Relaxed structures from a DFT study of CCl4 adsorbed on bare Cu(111)

They can include metastable forms and reference structures, such as a clean host or a free molecule. Learned potentials proposed many of the starting structures, and made any amorphous part.

A slab (CCl4Cu64), relaxed in r2SCAN+rVV10 with the first 32 atoms held:
69
Lattice="10.07 0 0 -5.035 8.7209 0 0 0 23" pbc="T T F"
Cu 0 1.454 5
Cu 2.518 1.454 5
Cu 5.035 1.454 5
Cu 7.553 1.454 5
Cu -1.259 3.634 5
Cu 1.259 3.634 5
Cu 3.776 3.634 5
Cu 6.294 3.634 5
Cu -2.518 5.814 5
Cu 0 5.814 5
Cu 2.518 5.814 5
Cu 5.035 5.814 5
Cu -3.776 7.994 5
Cu -1.259 7.994 5
Cu 1.259 7.994 5
Cu 3.776 7.994 5
Cu 1.259 0.727 7.056
Cu 3.776 0.727 7.056
Cu 6.294 0.727 7.056
Cu 8.811 0.727 7.056
Cu 0 2.907 7.056
Cu 2.518 2.907 7.056
Cu 5.035 2.907 7.056
Cu 7.553 2.907 7.056
Cu -1.259 5.087 7.056
Cu 1.259 5.087 7.056
Cu 3.776 5.087 7.056
Cu 6.294 5.087 7.056
Cu -2.518 7.267 7.056
Cu 0 7.267 7.056
Cu 2.518 7.267 7.056
Cu 5.035 7.267 7.056
Cu 2.475 0.019 9.104
Cu 4.998 0.025 9.086
Cu 7.516 0.021 9.094
Cu 10.036 0.017 9.115
Cu 1.223 2.201 9.095
Cu 3.742 2.2 9.086
Cu 6.253 2.2 9.086
Cu 8.772 2.202 9.091
Cu -0.038 4.382 9.096
Cu 2.481 4.381 9.095
Cu 4.997 4.388 9.104
Cu 7.514 4.38 9.089
Cu -1.295 6.565 9.089
Cu 1.22 6.564 9.091
Cu 3.744 6.562 9.115
Cu 6.249 6.566 9.122
Cu -0.053 1.504 11.111
Cu 2.477 1.493 11.116
Cu 4.989 1.48 11.128
Cu 7.499 1.489 11.117
Cu 3.722 3.649 11.116
Cu 6.252 3.647 11.115
Cu -1.306 3.661 11.129
Cu 1.208 3.663 11.13
Cu -2.541 5.828 11.1
Cu -0.047 5.841 11.129
Cu 2.447 5.835 11.111
Cu -1.291 8.024 11.115
Cu 1.201 8.023 11.117
Cu 3.708 8.033 11.135
Cu 4.982 5.826 11.168
Cu -3.813 8.034 11.168
Cl 5.024 5.583 13.728
Cl -3.58 8.119 13.727
Cl 3.593 8.102 14.046
C 5.085 7.24 14.454
Cl 5.291 7.122 16.192

A slab (CCl4Cu64), relaxed in r2SCAN+rVV10 with the first 32 atoms held:
69
Lattice="10.07 0 0 -5.035 8.7209 0 0 0 23" pbc="T T F"
Cu 0 1.454 5
Cu 2.518 1.454 5
Cu 5.035 1.454 5
Cu 7.553 1.454 5
Cu -1.259 3.634 5
Cu 1.259 3.634 5
Cu 3.776 3.634 5
Cu 6.294 3.634 5
Cu -2.518 5.814 5
Cu 0 5.814 5
Cu 2.518 5.814 5
Cu 5.035 5.814 5
Cu -3.776 7.994 5
Cu -1.259 7.994 5
Cu 1.259 7.994 5
Cu 3.776 7.994 5
Cu 1.259 0.727 7.056
Cu 3.776 0.727 7.056
Cu 6.294 0.727 7.056
Cu 8.811 0.727 7.056
Cu 0 2.907 7.056
Cu 2.518 2.907 7.056
Cu 5.035 2.907 7.056
Cu 7.553 2.907 7.056
Cu -1.259 5.087 7.056
Cu 1.259 5.087 7.056
Cu 3.776 5.087 7.056
Cu 6.294 5.087 7.056
Cu -2.518 7.267 7.056
Cu 0 7.267 7.056
Cu 2.518 7.267 7.056
Cu 5.035 7.267 7.056
Cu 2.479 0.018 9.108
Cu 5.001 0.018 9.076
Cu 7.525 0.015 9.081
Cu 10.051 0.031 9.13
Cu 1.24 2.192 9.13
Cu 3.741 2.212 9.121
Cu 6.266 2.199 9.076
Cu 8.793 2.2 9.101
Cu -0.024 4.366 9.101
Cu 2.478 4.374 9.135
Cu 4.997 4.382 9.089
Cu 7.539 4.37 9.101
Cu 1.248 6.547 9.113
Cu 3.749 6.547 9.1
Cu -1.291 6.556 9.07
Cu 6.239 6.561 9.121
Cu 5.03 1.462 11.101
Cu 7.49 1.46 11.095
Cu 6.262 3.64 11.086
Cu -2.552 5.843 11.098
Cu -0.053 5.865 11.093
Cu -1.274 7.996 11.089
Cu 1.213 8.029 11.121
Cu 3.714 8.034 11.084
Cu 2.522 1.442 11.161
Cu -0.059 1.453 11.16
Cu 3.754 3.619 11.157
Cu -1.349 3.685 11.163
Cu 1.222 3.669 11.15
Cu 5.019 5.844 11.156
Cu 2.44 5.876 11.173
Cu -3.81 8.013 11.187
Cl -0.088 2.974 13.006
Cl 3.718 5.085 13.01
Cl 2.932 1.393 13.593
Cl -3.94 7.951 13.63
C 2.005 0.333 14.616

A slab (CCl4Cu64), relaxed in rev-vdW-DF2 with the first 32 atoms held:
69
Lattice="10.204 0 0 -5.102 8.8369 0 0 0 23.3059" pbc="T T F"
Cu 0 1.473 5.066
Cu 2.551 1.473 5.066
Cu 5.102 1.473 5.066
Cu 7.653 1.473 5.066
Cu -1.276 3.682 5.066
Cu 1.276 3.682 5.066
Cu 3.826 3.682 5.066
Cu 6.378 3.682 5.066
Cu -2.551 5.891 5.066
Cu 0 5.891 5.066
Cu 2.551 5.891 5.066
Cu 5.102 5.891 5.066
Cu -3.826 8.1 5.066
Cu -1.276 8.1 5.066
Cu 1.276 8.1 5.066
Cu 3.826 8.1 5.066
Cu 1.276 0.737 7.15
Cu 3.826 0.737 7.15
Cu 6.378 0.737 7.15
Cu 8.928 0.737 7.15
Cu 0 2.946 7.15
Cu 2.551 2.946 7.15
Cu 5.102 2.946 7.15
Cu 7.653 2.946 7.15
Cu -1.276 5.155 7.15
Cu 1.276 5.155 7.15
Cu 3.826 5.155 7.15
Cu 6.378 5.155 7.15
Cu -2.551 7.364 7.15
Cu 0 7.364 7.15
Cu 2.552 7.364 7.15
Cu 5.102 7.364 7.15
Cu 2.515 0.021 9.212
Cu 5.069 0.021 9.214
Cu 7.62 0.019 9.21
Cu 10.168 0.019 9.209
Cu 1.241 2.228 9.212
Cu 3.792 2.229 9.217
Cu 6.343 2.228 9.214
Cu 8.894 2.23 9.217
Cu -0.037 4.44 9.225
Cu 2.518 4.439 9.212
Cu 5.066 4.439 9.213
Cu 7.62 4.439 9.225
Cu -1.31 6.646 9.225
Cu 1.24 6.647 9.217
Cu 3.792 6.65 9.21
Cu 6.343 6.647 9.216
Cu -0.04 1.491 11.27
Cu 2.508 1.498 11.279
Cu 5.059 1.498 11.279
Cu 7.608 1.492 11.27
Cu -1.318 3.698 11.286
Cu 1.244 3.7 11.263
Cu 3.784 3.706 11.279
Cu 6.324 3.702 11.265
Cu -2.602 5.921 11.282
Cu -0.035 5.92 11.286
Cu 2.516 5.917 11.27
Cu 5.053 5.917 11.27
Cu -3.873 8.131 11.27
Cu -1.319 8.137 11.265
Cu 1.237 8.13 11.27
Cu 3.785 8.125 11.279
Cl -1.305 3.487 14.252
Cl -2.764 6.014 14.306
Cl 0.155 6.015 14.25
C -1.295 5.167 14.877
Cl -1.259 5.147 16.651

A slab (CCl4Cu64), relaxed in vdW-DF2 with the first 32 atoms held:
69
Lattice="10.6168 0 0 -5.3084 9.1944 0 0 0 24.2489" pbc="T T F"
Cu 0 1.533 5.271
Cu 2.655 1.533 5.271
Cu 5.308 1.533 5.271
Cu 7.963 1.533 5.271
Cu -1.327 3.831 5.271
Cu 1.327 3.831 5.271
Cu 3.981 3.831 5.271
Cu 6.636 3.831 5.271
Cu -2.655 6.13 5.271
Cu 0 6.13 5.271
Cu 2.655 6.13 5.271
Cu 5.308 6.13 5.271
Cu -3.981 8.428 5.271
Cu -1.327 8.428 5.271
Cu 1.327 8.428 5.271
Cu 3.981 8.428 5.271
Cu 1.327 0.766 7.439
Cu 3.981 0.766 7.439
Cu 6.636 0.766 7.439
Cu 9.289 0.766 7.439
Cu 0 3.065 7.439
Cu 2.655 3.065 7.439
Cu 5.308 3.065 7.439
Cu 7.963 3.065 7.439
Cu -1.327 5.363 7.439
Cu 1.327 5.363 7.439
Cu 3.981 5.363 7.439
Cu 6.636 5.363 7.439
Cu -2.655 7.662 7.439
Cu 0 7.662 7.439
Cu 2.655 7.662 7.439
Cu 5.308 7.662 7.439
Cu 2.63 0.015 9.587
Cu 5.286 0.015 9.587
Cu 7.94 0.013 9.586
Cu 10.592 0.013 9.586
Cu 1.304 2.311 9.586
Cu 3.957 2.312 9.59
Cu 6.612 2.311 9.587
Cu 9.266 2.31 9.587
Cu -0.023 4.611 9.589
Cu 2.632 4.611 9.587
Cu 5.283 4.611 9.587
Cu 7.939 4.611 9.589
Cu -1.351 6.91 9.589
Cu 1.305 6.91 9.587
Cu 3.958 6.911 9.586
Cu 6.61 6.91 9.587
Cu -0.023 1.543 11.741
Cu 2.63 1.546 11.745
Cu 5.285 1.546 11.745
Cu 7.939 1.544 11.741
Cu -1.351 3.84 11.735
Cu 1.308 3.842 11.736
Cu 3.957 3.845 11.745
Cu 6.607 3.842 11.735
Cu -2.683 6.146 11.734
Cu -0.02 6.145 11.735
Cu 2.633 6.144 11.741
Cu 5.281 6.144 11.741
Cu -4.008 8.444 11.74
Cu -1.351 8.447 11.735
Cu 1.305 8.443 11.741
Cu 3.958 8.442 11.746
Cl -1.368 3.679 15.216
Cl -2.848 6.24 15.215
Cl 0.11 6.242 15.216
C -1.369 5.387 15.825
Cl -1.37 5.388 17.63

The free adsorbate (CCl4), relaxed in rev-vdW-DF2:
5
CCl4
C 0 0 -0.001
Cl 1.319 -0.912 -0.778
Cl 0.49 1.701 0.2
Cl -0.349 -0.709 1.596
Cl -1.461 -0.08 -1.017

The free adsorbate (CCl4), relaxed in vdW-DF2:
5
CCl4
C 0 0 0
Cl 1.338 -0.924 -0.791
Cl 0.498 1.726 0.203
Cl -0.354 -0.72 1.621
Cl -1.482 -0.082 -1.033

A slab (CCl4Cu64), relaxed in rev-vdW-DF2 with the first 32 atoms held:
69
Lattice="10.204 0 0 -5.102 8.8369 0 0 0 23.3059" pbc="T T F"
Cu 0 1.473 5.066
Cu 2.551 1.473 5.066
Cu 5.102 1.473 5.066
Cu 7.653 1.473 5.066
Cu -1.276 3.682 5.066
Cu 1.276 3.682 5.066
Cu 3.826 3.682 5.066
Cu 6.378 3.682 5.066
Cu -2.551 5.891 5.066
Cu 0 5.891 5.066
Cu 2.551 5.891 5.066
Cu 5.102 5.891 5.066
Cu -3.826 8.1 5.066
Cu -1.276 8.1 5.066
Cu 1.276 8.1 5.066
Cu 3.826 8.1 5.066
Cu 1.276 0.737 7.15
Cu 3.826 0.737 7.15
Cu 6.378 0.737 7.15
Cu 8.928 0.737 7.15
Cu 0 2.946 7.15
Cu 2.551 2.946 7.15
Cu 5.102 2.946 7.15
Cu 7.653 2.946 7.15
Cu -1.276 5.155 7.15
Cu 1.276 5.155 7.15
Cu 3.826 5.155 7.15
Cu 6.378 5.155 7.15
Cu -2.551 7.364 7.15
Cu 0 7.364 7.15
Cu 2.552 7.364 7.15
Cu 5.102 7.364 7.15
Cu -0.016 0.031 9.248
Cu 2.516 0.016 9.223
Cu 5.072 0.015 9.195
Cu 7.629 0.013 9.2
Cu 1.259 2.22 9.247
Cu 3.794 2.241 9.24
Cu 6.353 2.226 9.194
Cu 8.914 2.229 9.222
Cu -0.021 4.423 9.22
Cu 5.067 4.439 9.208
Cu 7.644 4.427 9.22
Cu -1.305 6.641 9.188
Cu 1.269 6.633 9.232
Cu 3.803 6.631 9.22
Cu 6.325 6.646 9.238
Cu 2.515 4.43 9.254
Cu 7.594 1.476 11.242
Cu 6.351 3.685 11.233
Cu -2.58 5.92 11.247
Cu -0.048 5.943 11.239
Cu -1.286 8.102 11.237
Cu 3.772 8.139 11.232
Cu -0.053 1.465 11.306
Cu 2.558 1.457 11.302
Cu 5.099 1.478 11.25
Cu -1.364 3.734 11.308
Cu 1.248 3.716 11.291
Cu 3.81 3.658 11.303
Cu 5.096 5.923 11.302
Cu 2.477 5.954 11.319
Cu -3.852 8.119 11.327
Cu 1.235 8.134 11.27
Cl -0.076 3.015 13.159
Cl 3.777 5.147 13.165
Cl 2.958 1.416 13.813
Cl -3.961 8.049 13.848
C 2.094 0.292 14.837

A slab (CCl4Cu64), relaxed in vdW-DF2 with the first 32 atoms held:
69
Lattice="10.6168 0 0 -5.3084 9.1944 0 0 0 24.2489" pbc="T T F"
Cu 0 1.533 5.271
Cu 2.655 1.533 5.271
Cu 5.308 1.533 5.271
Cu 7.963 1.533 5.271
Cu -1.327 3.831 5.271
Cu 1.327 3.831 5.271
Cu 3.981 3.831 5.271
Cu 6.636 3.831 5.271
Cu -2.655 6.13 5.271
Cu 0 6.13 5.271
Cu 2.655 6.13 5.271
Cu 5.308 6.13 5.271
Cu -3.981 8.428 5.271
Cu -1.327 8.428 5.271
Cu 1.327 8.428 5.271
Cu 3.981 8.428 5.271
Cu 1.327 0.766 7.439
Cu 3.981 0.766 7.439
Cu 6.636 0.766 7.439
Cu 9.289 0.766 7.439
Cu 0 3.065 7.439
Cu 2.655 3.065 7.439
Cu 5.308 3.065 7.439
Cu 7.963 3.065 7.439
Cu -1.327 5.363 7.439
Cu 1.327 5.363 7.439
Cu 3.981 5.363 7.439
Cu 6.636 5.363 7.439
Cu -2.655 7.662 7.439
Cu 0 7.662 7.439
Cu 2.655 7.662 7.439
Cu 5.308 7.662 7.439
Cu -0.01 0.036 9.608
Cu 2.636 0.004 9.566
Cu 5.288 0.005 9.562
Cu 7.947 0.005 9.565
Cu -1.329 2.317 9.611
Cu 1.308 2.311 9.61
Cu 3.966 2.337 9.603
Cu 6.62 2.307 9.56
Cu -2.645 4.6 9.595
Cu -0.012 4.597 9.601
Cu 2.629 4.604 9.642
Cu 5.278 4.617 9.592
Cu -1.346 6.907 9.553
Cu 1.34 6.894 9.604
Cu 3.968 6.888 9.599
Cu 6.587 6.894 9.598
Cu 2.678 1.489 11.7
Cu 5.311 1.516 11.721
Cu 7.907 1.517 11.697
Cu 6.634 3.813 11.681
Cu 1.335 3.862 11.734
Cu -2.665 6.163 11.714
Cu -0.042 6.196 11.688
Cu -3.976 8.439 11.732
Cu -1.337 8.433 11.717
Cu 1.292 8.461 11.736
Cu 3.946 8.464 11.681
Cu -0.027 1.469 11.777
Cu 3.987 3.743 11.775
Cu -1.422 3.893 11.783
Cu 2.568 6.212 11.787
Cu 5.357 6.181 11.772
Cl -0.002 3.113 13.674
Cl 3.969 5.329 13.679
Cl 3.108 1.47 14.929
Cl -4.029 8.434 14.964
C 2.528 0.1 15.868
